Relaxed surfaces of PbLa7GaAl7O24 (P1)

Miller indices refer to the conventional cell with roughly a = 7.6 Å, b = 7.6 Å, c = 15.2 Å, alpha = 90.0°, beta = 90.0°, gamma = 90.0°. A slab's termination, or an adsorbate's site, needn't be the most stable one. Unless it was free, the lattice is the bulk crystal's, which may come from another functional.

A (1-10) slab (28 Al, 4 Ga, 28 La, 96 O and 4 Pb atoms), relaxed in r2SCAN with the first 64 atoms held:
160
Lattice="10.7695 0 0 0.0172 15.2292 0 0 0 26.2937" pbc="T T F"
Pb 8.232 1.893 11.638
Al 5.372 0.027 11.747
O 5.108 1.857 11.671
O 10.617 1.881 11.663
O 5.205 9.492 11.708
O 10.702 9.521 11.688
La 2.673 1.934 11.784
Ga 5.369 3.789 11.797
Al 10.768 3.814 11.772
Pb 2.678 5.715 11.785
O 5.598 5.729 11.823
La 8.097 5.72 11.773
Al 5.371 7.61 11.787
Al 10.761 7.605 11.791
La 2.667 9.474 11.799
La 8.087 9.49 11.782
Ga 5.382 11.427 11.793
Al 10.768 11.41 11.789
La 2.669 13.307 11.797
La 8.091 13.297 11.786
Al 10.778 15.218 11.79
O 10.709 5.684 11.945
O 0.065 13.336 11.854
O 5.612 13.406 11.942
O 7.012 0.401 12.835
O 1.508 0.117 12.945
O 9.138 3.587 12.88
O 3.834 3.803 13.02
O 9.301 11.411 13.018
O 3.879 11.482 13.033
O 1.375 7.756 13.092
O 6.798 7.783 13.064
O 4.125 7.561 13.243
O 9.477 7.671 13.202
O 1.219 11.319 13.246
O 1.125 3.648 13.334
O 6.624 11.242 13.288
O 4.245 15.184 13.321
O 9.623 15.217 13.316
O 6.526 3.684 13.377
O 8.005 5.688 14.286
O 7.904 13.369 14.28
O 2.597 13.336 14.429
Al 8.087 0.025 14.475
La 5.385 1.907 14.453
La 10.716 1.897 14.498
Al 2.685 3.808 14.479
Al 8.042 3.778 14.483
La 5.399 5.707 14.458
La 10.748 5.811 14.478
Al 2.675 7.601 14.482
Al 8.064 7.608 14.485
O 2.804 9.515 14.518
La 5.363 9.469 14.489
La 10.741 9.509 14.488
Al 2.679 11.407 14.475
Al 8.058 11.419 14.477
La 5.37 13.263 14.488
La 10.772 13.332 14.464
Al 2.68 15.217 14.471
O 2.813 1.873 14.6
O 2.495 5.68 14.556
O 8.169 9.526 14.623
O 8.17 1.884 14.712
O 4.316 0.001 8.076
O 9.711 0.005 8.108
O 1.043 3.767 8.063
O 6.458 3.753 8.146
O 4.369 7.633 8.072
O 9.729 7.585 8.075
O 1.002 11.384 8.089
O 6.415 11.398 8.087
O 2.617 5.744 8.939
La 5.386 13.34 8.938
La 0.032 1.918 9.008
La 5.333 1.907 9.024
La 0.043 5.738 8.971
La 5.368 5.763 8.985
La 5.36 9.533 9.048
La 10.753 9.515 9.046
La 0.014 13.316 8.981
O 2.604 13.337 8.997
O 8.065 13.316 9.035
O 2.71 1.882 9.143
O 7.969 5.723 9.095
O 2.72 9.524 9.121
O 8.146 9.532 9.086
O 8.177 1.892 9.242
Al 7.897 3.831 9.216
Al 2.473 3.851 9.179
Al 2.904 7.593 9.19
Al 8.29 7.611 9.184
Al 2.46 11.433 9.179
Al 7.877 11.421 9.168
Al 2.894 15.195 9.195
Al 8.284 15.183 9.198
O 4.168 3.891 10.027
O 9.583 3.927 10.094
O 4.142 11.549 10.107
O 6.575 15.218 10.064
O 1.22 7.627 10.187
O 6.639 7.682 10.183
O 9.553 11.493 10.173
O 1.197 15.222 10.165
O 3.937 7.535 10.643
O 1.461 3.764 10.677
O 9.296 7.543 10.665
O 1.5 11.427 10.697
O 6.929 11.393 10.686
O 3.879 15.064 10.697
O 9.22 15.174 10.75
O 7.012 3.614 10.795
O 4.195 3.913 15.541
O 9.62 3.918 15.462
O 1.159 15.204 15.506
O 6.529 15.201 15.473
O 6.573 7.577 15.591
O 1.221 7.707 15.603
O 4.146 11.501 15.584
O 9.525 11.625 15.594
O 9.353 7.538 16.022
O 9.281 14.98 16.047
O 6.82 3.804 16.122
O 3.919 7.538 16.077
O 1.463 11.412 16.084
O 6.821 11.435 16.088
O 3.882 15.155 16.115
O 1.559 3.557 16.229
Al 0.215 0.034 17.028
Al 5.18 3.833 17.029
Al 5.576 15.195 17.019
O 10.488 1.771 17.073
Pb 2.87 1.918 17.125
O 5.257 1.866 17.068
Ga 10.547 3.798 17.135
Al 0.218 7.603 17.082
Al 5.574 7.572 17.09
O 5.302 9.522 17.096
Al 5.157 11.413 17.064
O 0.194 5.714 17.151
La 2.67 5.709 17.247
La 2.696 9.494 17.22
La 8.053 9.461 17.24
O 10.686 9.472 17.197
Ga 10.553 11.453 17.188
La 2.714 13.295 17.243
O 5.392 13.317 17.197
La 8.067 1.908 17.253
O 5.287 5.685 17.311
La 8.033 13.311 17.278
O 0.197 13.444 17.433
Pb 8.03 5.704 17.465
O 1.803 0.346 18.04
O 6.983 0.026 18.121
O 3.692 3.631 18.132
O 1.692 7.64 18.177
O 6.929 7.761 18.245
O 3.706 11.435 18.168
O 9.122 3.72 18.303
O 9.021 11.443 18.259

A (102) slab (28 Al, 4 Ga, 28 La, 96 O and 4 Pb atoms), relaxed in r2SCAN with the first 64 atoms held:
160
Lattice="7.6251 0 0 0.016 21.5182 0 0 0 26.3246" pbc="T T F"
O 1.925 16.268 11.403
O 1.949 10.992 11.629
O 1.928 5.512 11.698
Al 0.015 0.024 11.813
Al 3.828 0.015 11.813
O 1.925 0.155 11.818
La 1.91 2.712 11.812
La 5.717 2.687 11.783
Al 0.019 5.408 11.815
Al 3.835 5.393 11.813
La 5.732 8.049 11.78
La 1.943 8.066 11.806
Al 0.057 10.821 11.819
Al 3.841 10.783 11.807
La 1.898 13.476 11.811
La 5.746 13.499 11.836
Al 0.016 16.149 11.796
Al 3.861 16.17 11.821
La 5.788 18.846 11.825
La 1.97 18.852 11.834
O 5.745 21.401 11.887
O 5.739 5.306 11.962
O 5.761 10.554 11.988
O 5.732 15.996 11.956
O 7.551 12.286 12.941
O 7.579 1.479 13.018
O 0.049 6.964 13.016
O 0.131 17.619 13.027
O 3.671 3.993 13.09
O 3.538 9.398 13.125
O 3.557 14.711 13.051
O 3.731 20.128 13.098
O 3.895 1.289 13.247
O 3.838 6.692 13.238
O 0.38 14.951 13.232
O 3.699 17.438 13.199
O 0.183 4.257 13.3
O 3.857 11.979 13.278
O 0.14 20.316 13.289
O 0.452 9.725 13.449
O 5.764 8.282 14.295
O 5.706 2.888 14.427
O 5.698 13.627 14.356
O 5.75 18.943 14.399
La 1.943 0.004 14.494
Ga 0.021 2.719 14.516
Al 3.838 2.713 14.499
La 1.952 5.417 14.514
La 5.723 5.402 14.489
Al 0.055 8.102 14.545
Al 3.845 8.085 14.507
Pb 2.162 10.771 14.51
La 5.784 10.794 14.513
Ga 0.023 13.463 14.499
Al 3.854 13.473 14.519
Pb 5.752 16.174 14.508
Al 0.034 18.85 14.511
Al 3.846 18.849 14.504
La 5.744 21.513 14.478
O 1.967 2.572 14.6
O 1.965 13.03 14.609
La 1.939 16.243 14.58
O 1.941 18.831 14.617
O 1.949 7.899 14.695
O 0.289 20.43 7.974
O 3.712 1.133 8.064
O 0.032 4.366 8.128
O 3.82 6.368 8.111
O 0.063 9.819 8.088
O 3.863 11.811 8.105
O 3.72 17.04 8.127
O 0.381 15.265 8.252
Pb 5.656 0.047 8.81
O 5.64 18.787 8.845
O 5.838 13.618 8.904
La 5.714 5.347 9.002
O 5.665 8.178 9.014
La 5.722 10.774 9.022
La 1.884 0.083 9.065
O 5.707 2.8 9.088
La 1.911 5.361 9.068
O 1.978 8.042 9.147
La 1.939 10.782 9.085
La 5.75 16.145 9.061
Pb 2.013 16.262 9.141
Ga 7.574 19.045 9.129
Al 3.835 2.494 9.225
O 1.909 2.74 9.181
Al 7.613 2.918 9.243
Al 3.843 7.833 9.195
Ga 0.01 8.29 9.165
O 1.916 13.28 9.218
Al 3.864 13.252 9.188
O 1.931 18.503 9.237
Al 3.855 18.601 9.234
Al 0.082 13.673 9.261
O 3.816 14.897 10.113
O 7.602 1.298 10.239
O 7.516 6.608 10.215
O 7.484 11.986 10.204
O 3.718 20.216 10.218
O 3.834 4.163 10.251
O 3.827 9.534 10.277
O 7.364 17.369 10.296
O 3.872 1.498 10.711
O 7.622 3.925 10.739
O 3.949 6.861 10.696
O 4.077 12.256 10.688
O 4.093 17.578 10.682
O 0.094 20.033 10.732
O 0.059 9.274 10.818
O 7.584 14.624 10.754
O 7.534 1.175 15.619
O 3.82 4.216 15.611
O 7.496 6.597 15.605
O 3.843 9.617 15.562
O 7.407 11.969 15.627
O 3.656 14.876 15.646
O 7.636 17.389 15.641
O 3.88 20.326 15.619
O 3.94 1.47 16.116
O 4.026 6.904 16.072
O 3.884 17.593 16.115
O 0.016 20.077 16.147
O 0.064 3.964 16.238
O 7.593 9.245 16.185
O 4.06 12.237 16.16
O 0.143 14.681 16.193
O 1.943 10.825 16.871
Al 7.62 0.209 17.124
Al 3.867 5.167 17.119
Al 7.625 5.615 17.119
Al 3.928 10.578 17.083
Al 7.625 10.945 17.057
Al 3.868 15.92 17.107
Al 0.023 16.386 17.131
Al 3.876 21.305 17.117
O 1.947 0.054 17.174
O 1.996 5.532 17.157
La 1.945 8.055 17.235
La 1.954 2.658 17.263
La 5.761 2.69 17.319
O 5.733 5.363 17.313
O 5.77 10.666 17.325
La 2.002 13.46 17.282
La 5.832 13.479 17.343
O 5.766 16.069 17.288
O 1.961 16.213 17.265
La 1.937 18.839 17.282
La 5.749 18.841 17.284
O 5.755 21.495 17.312
La 5.77 8.07 17.385
O 0.036 1.667 18.213
O 3.801 3.706 18.204
O 0.038 7.046 18.23
O 3.741 9.171 18.19
O 0.124 12.335 18.213
O 3.863 14.452 18.219
O 7.63 17.835 18.227
O 3.82 19.846 18.209

A (011) slab (28 Al, 4 Ga, 28 La, 96 O and 4 Pb atoms), relaxed in r2SCAN with the first 66 atoms held:
160
Lattice="7.6008 0 0 0.0048 17.0204 0 0 0 29.3542" pbc="T T F"
Ga 0.012 3.413 12.104
Al 3.802 3.418 12.096
O 7.328 7.652 12.141
Al 0.008 11.922 12.116
Al 3.814 11.922 12.115
O 3.674 16.18 12.108
O 1.916 11.884 12.304
O 5.664 3.431 12.495
La 5.703 5.942 12.939
La 1.914 14.5 12.941
La 5.706 14.494 12.934
O 3.905 10.2 12.978
O 7.516 10.186 12.956
O 0.191 1.742 13.1
O 3.634 1.761 13.052
Pb 1.923 6.065 13.17
O 1.913 8.424 13.53
O 5.706 0.069 13.729
O 3.441 4.443 13.718
O 0.397 4.484 13.739
Al 0.004 -0.001 13.821
Al 3.816 0 13.823
Al 0.002 8.516 13.824
Al 3.819 8.519 13.825
O 3.982 12.734 13.838
O 7.435 12.69 13.82
O 1.92 16.912 13.996
O 5.707 8.518 14.113
La 1.915 11.109 14.643
O 7.434 15.309 14.607
La 5.707 2.457 14.724
La 1.92 2.556 14.712
O 0.198 6.836 14.68
O 3.625 6.821 14.66
La 5.703 11.067 14.651
O 3.99 15.293 14.66
O 5.709 5.116 15.204
O 1.953 13.692 15.291
Al 0.021 5.104 15.541
O 0.293 9.405 15.526
O 3.531 9.386 15.537
Ga 0.018 13.608 15.531
Al 3.808 13.612 15.528
O 3.905 0.796 15.556
O 7.516 0.767 15.573
Al 3.808 5.106 15.551
O 1.919 5.106 15.824
O 5.672 13.476 15.779
O 7.54 3.345 16.209
O 3.887 3.36 16.241
La 5.706 7.629 16.397
La 1.91 7.666 16.419
O 3.558 11.881 16.427
La 1.922 16.199 16.385
La 5.711 16.165 16.367
O 0.283 11.864 16.468
O 5.708 10.314 16.943
O 1.915 1.735 17.089
Al 0.012 1.707 17.23
Al 3.813 1.707 17.231
O 7.399 5.933 17.188
O 4.027 5.966 17.212
O 3.652 14.473 17.233
Al 3.836 10.197 17.274
Al 7.587 10.2 17.277
O 0.182 14.516 17.252
O 0.719 9.48 7.257
O 4.755 1.155 7.515
La 1.749 7.594 7.852
O 3.12 11.522 7.973
La 5.501 16.148 8.001
O 7.244 3.233 8.109
Ga 7.452 9.996 8.707
Al 3.674 1.505 8.807
O 1.947 1.835 8.786
O 3.399 5.891 8.818
O 0.372 6.063 8.797
O 7.405 14.209 8.778
O 4.032 14.407 8.784
Al 0.173 1.761 8.854
Al 3.874 10.3 8.89
O 5.645 10.324 8.869
O 7.333 0.05 9.179
La 1.992 13.002 9.24
La 5.74 4.484 9.268
O 3.305 8.659 9.347
La 1.816 4.296 9.567
La 5.712 12.869 9.624
O 3.841 16.999 9.665
O 0.296 8.512 9.791
O 4.126 2.736 10.047
O 0.315 11.208 10.132
O 5.658 6.946 10.185
Al 0.023 15.273 10.332
Al 3.839 6.706 10.434
Al 7.516 6.815 10.44
O 1.869 15.301 10.374
Al 3.755 15.327 10.419
O 7.524 2.332 10.527
O 3.657 11.012 10.514
O 5.736 15.308 10.557
O 1.916 6.637 11.041
O 7.324 5.059 11.103
La 1.897 0.794 11.309
Pb 5.738 0.818 11.285
O 4.086 5.09 11.276
La 5.705 9.298 11.275
La 1.932 9.399 11.312
O 3.769 13.618 11.318
O 0.028 13.646 11.397
O 1.994 3.354 11.767
O 5.74 11.857 11.92
O 4.051 7.747 12.079
O 0.145 16.264 12.066
O 5.687 1.673 17.384
O 1.923 10.052 17.824
O 7.358 8.497 17.93
Pb 5.779 4.308 17.954
La 5.681 12.767 18.023
La 1.923 12.896 18.038
O 3.777 0.015 18.063
La 1.917 4.245 18.062
O 4.044 8.506 18.106
O 0.059 0.042 18.169
O 1.922 6.789 18.672
O 0.164 2.689 18.808
O 5.668 15.216 18.752
Al 3.914 6.764 18.934
O 4.118 11.129 18.871
Ga 0.036 6.911 19.01
O 7.194 10.965 19.026
Al 0.06 15.325 18.961
O 1.939 15.323 19.032
Al 3.779 15.397 18.974
O 3.502 2.45 19.259
O 5.772 6.846 19.279
La 5.725 0.77 19.735
O 3.641 5.104 19.666
O 7.507 13.597 19.651
Pb 2.191 9.237 19.927
La 5.673 9.221 19.941
La 1.834 0.664 20.036
O 3.983 13.473 20.014
O 0.487 4.966 20.207
O 1.773 11.721 20.42
Al 3.573 11.785 20.438
Al 0.031 12.009 20.397
Al 7.474 3.307 20.473
Al 4.062 3.617 20.536
O 3.549 7.641 20.557
O 0.449 8.187 20.591
O 7.291 16.125 20.615
O 4.115 16.282 20.611
O 5.734 3.16 20.66
O 3.753 10.214 21.228
O 0.614 1.993 21.302
La 5.777 14.489 21.251
La 2.204 5.888 21.487
O 6.266 12.119 21.451
O 3.143 4.011 21.949

A (01-2) slab (28 Al, 4 Ga, 28 La, 96 O and 4 Pb atoms), relaxed in r2SCAN with the first 64 atoms held:
160
Lattice="7.6008 0 0 -0.0084 21.5696 0 0 0 26.533" pbc="T T F"
O 5.692 16.486 11.809
O 5.695 0.306 11.906
La 1.902 2.74 11.935
La 5.69 2.72 11.898
O 1.903 5.204 11.932
Al 3.801 5.395 11.909
Al 7.596 5.394 11.909
O 5.693 5.575 11.855
La 1.904 8.093 11.931
La 5.694 8.1 11.893
O 1.902 10.585 11.854
Al 3.803 10.783 11.901
Al 7.592 10.785 11.901
O 5.693 10.894 11.938
La 1.903 13.45 11.927
Pb 5.69 13.473 11.897
Al 0.004 16.163 11.904
Al 3.79 16.154 11.909
La 5.685 18.896 11.877
O 1.893 20.979 11.915
Al 3.814 21.525 11.899
Al 7.566 21.523 11.903
O 1.902 15.895 11.995
Pb 1.906 18.716 12.067
O 0.27 1.246 13.227
O 3.545 1.291 13.231
O 3.969 4.016 13.223
O 7.422 4.019 13.176
O 3.892 9.39 13.204
O 7.504 9.365 13.181
O 4.009 14.849 13.249
O 7.382 14.862 13.21
O 7.311 20.193 13.249
O 0.115 6.69 13.289
O 3.684 6.713 13.263
O 0.178 12.019 13.327
O 3.622 12.07 13.329
O 0.181 17.526 13.276
O 3.608 17.541 13.255
O 4.065 20.211 13.263
O 1.896 19.119 14.42
O 5.659 2.408 14.539
O 5.698 7.938 14.532
La 5.695 10.704 14.518
O 1.935 13.774 14.462
La 1.911 0.002 14.621
Ga 0.005 2.686 14.586
Al 3.794 2.69 14.59
O 1.94 2.94 14.591
La 1.901 5.425 14.616
La 5.693 5.43 14.608
Al 0 8.089 14.597
Al 3.8 8.088 14.597
O 1.902 8.231 14.579
La 1.907 10.746 14.608
Ga -0.001 13.491 14.598
Al 3.789 13.5 14.6
La 1.893 16.139 14.612
La 5.689 16.147 14.57
Al 3.801 18.869 14.603
Al 7.586 18.869 14.6
La 5.691 21.54 14.599
O 5.652 13.126 14.739
O 5.69 18.595 14.693
O 0.014 6.297 8.131
O 0.015 1.036 8.183
O 3.837 4.379 8.202
O 3.826 9.843 8.184
O 0.008 11.797 8.212
O 3.799 15.166 8.164
O 0.008 17.101 8.183
O 3.834 20.616 8.172
O 1.906 19.045 9.018
La 5.634 0.059 9.119
O 1.883 2.806 9.146
La 1.886 5.379 9.15
O 5.61 7.954 9.117
O 1.931 8.175 9.11
La 1.866 10.787 9.145
O 5.681 13.426 9.122
La 5.654 16.122 9.121
La 1.835 21.542 9.111
La 5.66 5.4 9.163
Ga 7.591 7.862 9.194
La 5.662 10.84 9.152
O 1.874 13.564 9.167
La 1.889 16.135 9.16
O 5.55 18.609 9.179
Ga 0.006 18.667 9.221
Al 0.029 2.452 9.316
O 5.653 2.563 9.256
Al 3.76 2.927 9.306
Al 3.79 8.354 9.256
Al 7.59 13.258 9.31
Al 3.789 13.71 9.297
Al 3.752 19.148 9.291
O 7.513 4.08 10.35
O 7.478 9.536 10.327
O 7.547 14.969 10.31
O 7.352 20.33 10.296
O 3.593 1.265 10.408
O 3.678 6.668 10.378
O 3.691 12.077 10.353
O 3.503 17.552 10.518
O 3.905 9.344 10.733
O 3.84 14.802 10.703
O 4.04 20.181 10.711
O 0.228 1.392 10.767
O 3.87 3.944 10.761
O 0.123 6.831 10.77
O 0.122 12.242 10.782
O 0.309 17.691 10.834
O 7.53 9.645 15.728
O 3.677 1.245 15.756
O 7.448 4.169 15.75
O 3.696 6.653 15.769
O 7.424 14.954 15.777
O 3.601 17.452 15.784
O 7.535 20.269 15.781
O 3.492 12.187 15.862
O 3.87 9.467 16.023
O 4.052 14.85 16.049
O 3.937 3.967 16.149
O 0.117 6.804 16.142
O 3.863 20.134 16.144
O 0.113 1.372 16.252
O 0.233 17.561 16.269
O 0.28 12.282 16.485
Al 3.811 0.247 17.229
Al 7.591 5.175 17.222
Al 3.816 5.62 17.22
Al 3.717 11.009 17.163
Al 0.015 15.933 17.232
Al 3.84 16.376 17.2
Al -0.007 21.316 17.245
O 5.7 0.03 17.336
O 1.914 5.252 17.294
Al 0.018 10.533 17.287
La 5.661 13.466 17.279
O 2.005 15.787 17.334
La 1.936 2.735 17.373
La 5.737 2.695 17.369
O 5.715 5.456 17.367
La 1.917 8.075 17.379
O 1.969 10.536 17.444
O 5.62 11.073 17.353
O 5.769 16.276 17.422
La 1.956 18.944 17.417
La 5.731 18.851 17.374
O 1.94 21.438 17.391
Pb 5.678 8.022 17.532
Pb 1.818 13.509 17.556
O 3.801 1.71 18.317
O 7.586 3.698 18.313
O 3.745 17.811 18.324
O 7.56 19.864 18.348
O 3.657 6.979 18.4
O 7.57 9.132 18.384
O 3.518 12.641 18.38
O 0.04 14.447 18.361

A (012) slab (28 Al, 4 Ga, 28 La, 96 O and 4 Pb atoms), relaxed in r2SCAN with the first 64 atoms held:
160
Lattice="7.6008 0 0 0.0092 21.5346 0 0 0 26.6433" pbc="T T F"
O 1.944 2.569 11.725
O 1.909 7.911 11.773
O 1.949 13.465 11.774
O 1.915 18.837 11.876
Pb 5.698 0.004 12.03
Ga 0.008 2.706 12.008
Al 3.798 2.708 11.999
La 5.698 5.369 11.999
Al 3.814 8.094 12.023
Al 7.598 8.091 12.022
La 1.911 10.81 11.978
La 5.699 10.773 11.999
Ga 0.014 13.461 12.028
Al 3.803 13.464 12.025
La 1.917 16.189 12.018
La 5.707 16.151 12.011
Al 0.013 18.856 12.018
Al 3.813 18.855 12.019
La 1.912 0.034 12.053
Pb 1.918 5.558 12.179
O 5.711 18.79 12.169
O 5.702 8.184 12.296
O 5.668 13.414 12.306
O 5.66 2.847 12.373
O 0.393 4.24 13.22
O 3.436 4.194 13.212
O 0.159 20.229 13.333
O 3.63 1.439 13.431
O 3.621 6.748 13.352
O 0.194 6.769 13.367
O 0.289 9.473 13.356
O 3.527 9.458 13.373
O 3.553 12.107 13.425
O 3.648 14.821 13.369
O 0.178 14.868 13.373
O 0.128 17.55 13.419
O 3.697 17.524 13.396
O 3.674 20.207 13.36
O 0.187 1.436 13.482
O 0.279 12.104 13.47
O 5.704 5.303 14.409
O 5.704 10.784 14.412
O 5.707 16.117 14.536
O 5.701 0.049 14.609
Al -0.001 0.012 14.718
Al 3.811 0.013 14.72
Al 0.016 5.399 14.733
Al 3.803 5.404 14.741
La 5.702 8.065 14.744
La 1.92 13.499 14.712
La 5.708 13.477 14.744
Al 0.008 16.171 14.717
Al 3.814 16.171 14.715
La 1.914 18.878 14.682
La 5.706 18.87 14.677
La 5.703 2.629 14.796
La 1.916 2.719 14.753
La 1.906 8.107 14.753
Al 3.832 10.778 14.763
Al 7.583 10.782 14.764
O 1.916 16.195 14.907
O 1.92 21.5 14.918
O 1.915 5.491 15.001
O 1.91 10.795 15.308
O 0 1.681 8.286
O 3.587 3.877 8.271
O 0.209 6.929 8.306
O 3.799 9.048 8.306
O 0.044 12.449 8.303
O 3.779 14.461 8.288
O 0.046 17.845 8.321
O 3.765 19.832 8.281
La 5.651 2.668 9.081
O 5.679 5.467 9.06
La 5.751 8.026 9.139
O 5.718 21.48 9.075
O 5.727 10.725 9.162
La 5.702 13.477 9.164
O 5.703 16.157 9.166
La 5.705 18.878 9.216
La 1.869 2.653 9.288
La 1.946 8.059 9.298
La 1.91 13.486 9.253
La 1.918 18.884 9.292
O 1.891 0.023 9.356
Al 7.542 0.209 9.394
Al 3.861 10.513 9.393
O 1.923 10.767 9.36
Al 7.586 10.988 9.379
Al 3.846 15.923 9.409
O 1.911 16.106 9.391
Al 7.576 16.4 9.395
Al 3.853 21.299 9.396
Al 3.882 5.174 9.479
Al 7.514 5.589 9.477
O 1.928 5.425 9.888
O 3.921 1.432 10.349
O 7.39 3.94 10.297
O 7.484 14.714 10.392
O 7.567 20.066 10.403
O 4.035 6.853 10.481
O 7.563 9.327 10.455
O 3.934 12.156 10.476
O 3.877 17.522 10.491
O 4.12 4.057 10.805
O 3.844 20.249 10.832
O 7.462 1.216 10.861
O 7.324 6.682 10.874
O 3.882 9.525 10.883
O 7.484 11.939 10.89
O 3.974 14.873 10.86
O 7.533 17.345 10.914
O 7.544 3.901 15.793
O 7.484 20.082 15.848
O 3.898 1.398 15.915
O 3.974 6.865 15.884
O 7.347 9.363 15.868
O 4.051 12.196 15.895
O 7.487 14.688 15.878
O 3.977 17.57 15.892
O 3.864 4.046 16.112
O 4.077 9.474 16.171
O 7.547 1.282 16.336
O 7.506 6.693 16.273
O 7.349 12.077 16.26
O 3.841 14.832 16.289
O 7.485 17.371 16.305
O 3.913 20.226 16.281
Al 3.84 2.446 17.343
Al 7.596 2.913 17.319
O 1.995 8.383 17.302
Al 3.773 13.217 17.314
O 1.862 13.333 17.319
O 1.954 2.702 17.361
Al 3.917 7.861 17.382
Ga 7.576 8.324 17.404
Al 7.537 13.661 17.351
La 1.874 16.172 17.447
Al 3.843 18.586 17.351
O 1.959 18.816 17.378
Ga 7.578 19.061 17.425
La 1.931 0.001 17.454
O 5.698 2.707 17.539
La 1.958 5.343 17.483
Pb 1.911 10.742 17.483
La 5.683 10.788 17.491
La 5.704 21.515 17.538
La 5.679 16.143 17.56
O 5.603 13.425 17.715
O 5.657 18.838 17.687
Pb 5.761 5.271 17.799
O 5.697 8.274 17.819
O 3.57 11.637 18.402
O 0.045 15.101 18.439
O 3.75 17.091 18.442
O 3.79 0.998 18.461
O 0.138 4.285 18.468
O 3.547 6.536 18.508
O 0.213 10.012 18.467
O 0.068 20.609 18.503

A (10-1) slab (28 Al, 4 Ga, 28 La, 96 O and 4 Pb atoms), relaxed in r2SCAN with the first 67 atoms held:
160
Lattice="7.6251 0 0 0.0291 17.0204 0 0 0 29.2531" pbc="T T F"
O 3.99 14.566 12.033
Al 0.031 1.738 12.084
Al 3.82 1.696 12.088
O 3.536 5.816 12.145
Al 3.828 10.204 12.083
Al 7.64 10.207 12.074
O 5.729 10.232 12.232
O 7.47 14.327 12.192
O 1.925 1.815 12.325
O 0.054 16.947 12.677
La 1.878 4.248 12.922
La 5.726 4.279 12.908
O 3.646 8.453 12.876
La 1.943 12.743 12.946
La 5.728 12.724 12.949
O 3.813 0.05 13.006
O 0.148 8.607 13.082
O 5.677 6.708 13.587
O 1.933 15.236 13.636
O 4.079 2.655 13.72
O 0.124 11.216 13.707
Al 3.834 6.814 13.784
Ga 7.628 6.792 13.788
O 3.715 10.976 13.824
Al 3.839 15.307 13.785
Al 7.648 15.314 13.772
O 7.413 2.348 13.872
O 5.744 15.42 13.915
O 1.944 6.759 14.234
O 7.53 4.941 14.409
O 3.863 13.564 14.523
La 5.698 0.827 14.627
La 1.927 0.855 14.621
La 1.954 9.371 14.632
La 5.772 9.361 14.635
O 3.837 5.162 14.807
O 7.622 13.702 14.78
O 1.929 3.285 15.219
O 0.188 16.356 15.335
Al 0.037 3.411 15.441
O 4.089 7.773 15.427
O 5.734 11.832 15.361
Al 3.82 3.388 15.473
Al 3.83 11.902 15.483
Al 7.643 11.91 15.485
O 1.925 12.004 15.536
O 3.676 16.073 15.518
O 7.332 7.564 15.567
O 5.741 3.486 15.748
O 3.789 1.666 16.236
O 0.115 10.111 16.18
Pb 2.141 5.947 16.344
La 5.763 5.957 16.323
La 5.722 14.419 16.341
La 1.914 14.454 16.327
O 3.683 10.217 16.407
O 0.056 1.889 16.533
O 1.909 8.142 16.945
O 0.432 4.609 16.999
O 5.71 16.989 16.99
O 3.892 12.886 17.113
Ga 7.621 0 17.18
O 3.518 4.198 17.205
Al 3.845 8.507 17.171
Al 7.625 8.477 17.183
O 7.592 12.66 17.223
Al 3.843 17.002 17.18
O 0.713 16.354 7.315
O 4.755 7.986 7.568
La 1.73 14.483 7.858
La 5.479 5.98 7.989
O 3.183 1.605 8.068
O 7.19 9.986 8.094
O 0.27 12.857 8.62
O 5.699 0.296 8.733
O 7.577 3.967 8.703
O 3.968 4.245 8.684
O 1.941 8.69 8.721
Al 7.477 16.931 8.675
Al 3.644 8.324 8.831
Al 0.179 8.557 8.84
O 3.565 12.538 8.765
Al 3.907 0.204 8.871
Pb 1.9 2.95 9.057
O 7.413 6.828 9.102
O 3.366 15.587 9.069
La 5.774 11.279 9.264
La 1.827 11.143 9.506
La 5.689 2.65 9.615
O 3.728 6.78 9.698
O 0.484 1.239 9.768
O 0.089 15.567 9.802
O 4.038 9.548 10.095
O 1.88 4.789 10.279
Al 0.019 5.07 10.291
O 5.634 13.65 10.257
Ga 7.578 13.658 10.342
Al 3.755 5.055 10.392
O 5.753 5.133 10.39
Al 3.814 13.483 10.363
O 3.729 0.685 10.55
O 7.631 9.131 10.534
O 1.978 13.732 10.567
O 7.57 11.794 11.069
O 3.92 3.344 11.187
La 1.934 7.699 11.267
Pb 5.774 7.691 11.282
La 5.731 16.081 11.313
La 1.988 16.155 11.29
O 7.516 3.471 11.411
O 3.84 11.952 11.389
O 5.812 1.541 11.823
O 0.279 6.097 11.891
O 1.949 10.201 11.906
O 1.907 0.104 17.365
O 5.705 8.591 17.389
O 3.825 6.686 17.794
O 0.06 15.228 17.845
La 1.886 11.145 17.943
La 5.673 2.512 17.99
La 1.934 2.618 17.968
Pb 5.758 11.162 17.964
O 3.832 15.378 18.112
O 7.58 6.904 18.237
O 5.718 4.943 18.589
O 3.931 1.004 18.742
O 0.339 9.488 18.722
O 1.897 13.567 18.739
Al 0.087 5.137 18.88
Al 3.821 5.153 18.95
Al 3.878 13.617 18.87
Al 7.619 13.65 18.945
O 5.761 13.696 18.895
O 1.965 5.197 19.05
O 3.472 9.15 19.05
O 7.225 0.657 19.283
O 7.608 3.32 19.311
O 3.694 11.899 19.539
La 1.952 16.06 19.717
La 5.824 7.629 19.767
La 1.811 7.485 19.942
O 4.112 3.299 19.989
O 0.297 11.89 20.021
La 5.633 15.93 20.076
Al 3.91 10.349 20.343
O 1.864 1.565 20.424
Al 3.628 1.621 20.4
Al 0.152 1.935 20.427
O 4.144 6.153 20.475
Ga 7.466 10.148 20.465
O 0.24 14.688 20.507
O 7.335 5.8 20.573
O 5.6 9.996 20.566
O 3.588 14.421 20.561
O 0.197 8.533 21.193
O 4.216 0.256 21.254
La 5.832 4.351 21.345
La 2.106 12.76 21.27
O 2.676 10.582 21.529
O 6.776 2.394 21.728
